Hexagonal LiTlIn2C2 from first principles

LiTlIn2C2 was modelled from NaTlIn2C2 (P-6m2; itself a randomly generated crystal) by replacing Na by Li.

How was it computed?
Structure relaxed by PBEsol in a DFT program. Relaxed separately: the machine-learned potential PET-MAD-S 1.6 and r2SCAN.

Computing times, on virtual CPUs of a shared Intel Xeon (Granite Rapids) server
Method | k-points | One run
PBEsol | 11×11×4 | 30 s on 1 CPU
r2SCAN | 11×11×4 | 24 s on 1 CPU
PET-MAD-S 1.6 | n/a | under 1 s on 1 CPU
One run is the wall time to compute the 6-atom cell from scratch, at fixed geometry with those k-points, plus any analysis of its bands, orbitals and charges, which differs between methods.

An atom moved by 1.4 Å as the cell relaxed, so its bonds may not be those that it was built with. The density of states is a broadened average over interpolated bands, and can be 20% or more from the value at the Fermi level itself. The formation energy's elemental references include diamond-cubic C.

Where are the atoms?
The crystal is hexagonal (P-6m2). Its primitive cell in POSCAR format:
LiTlIn2C2
1.0
3.5319 0 0
-1.7659 3.0587 0
0 0 9.7635
C Li In Tl
2 1 2 1
Direct
0 0 0.4317
0 0 0.5683
0.6667 0.3333 0.5
0.3333 0.6667 0.2746
0.3333 0.6667 0.7254
0.6667 0.3333 0

What is known of its stability?
At 0 K, PBEsol finds no imaginary vibration at the zone centre. In PBEsol it is unstable against its elements.

What does the calculation predict?
Property | Method and value
Formation energy (eV/atom) | PBEsol gives 0.376, PET-MAD-S 1.6 gives 0.315
Volume per atom (Å³) | PBEsol gives 17.58, PET-MAD-S 1.6 gives 18.43, r2SCAN gives 18.35
Bulk modulus (GPa) | PBEsol gives 41, PET-MAD-S 1.6 gives 33, r2SCAN gives 36
Density of states at E_F (states/eV per atom) | PBEsol gives 0.23, r2SCAN gives 0.25
Shear modulus (GPa) | PBEsol gives 16, PET-MAD-S 1.6 gives 16, r2SCAN gives 14

It has no band gap in PBEsol, and the states at the Fermi level are mainly In p, C p and Tl p.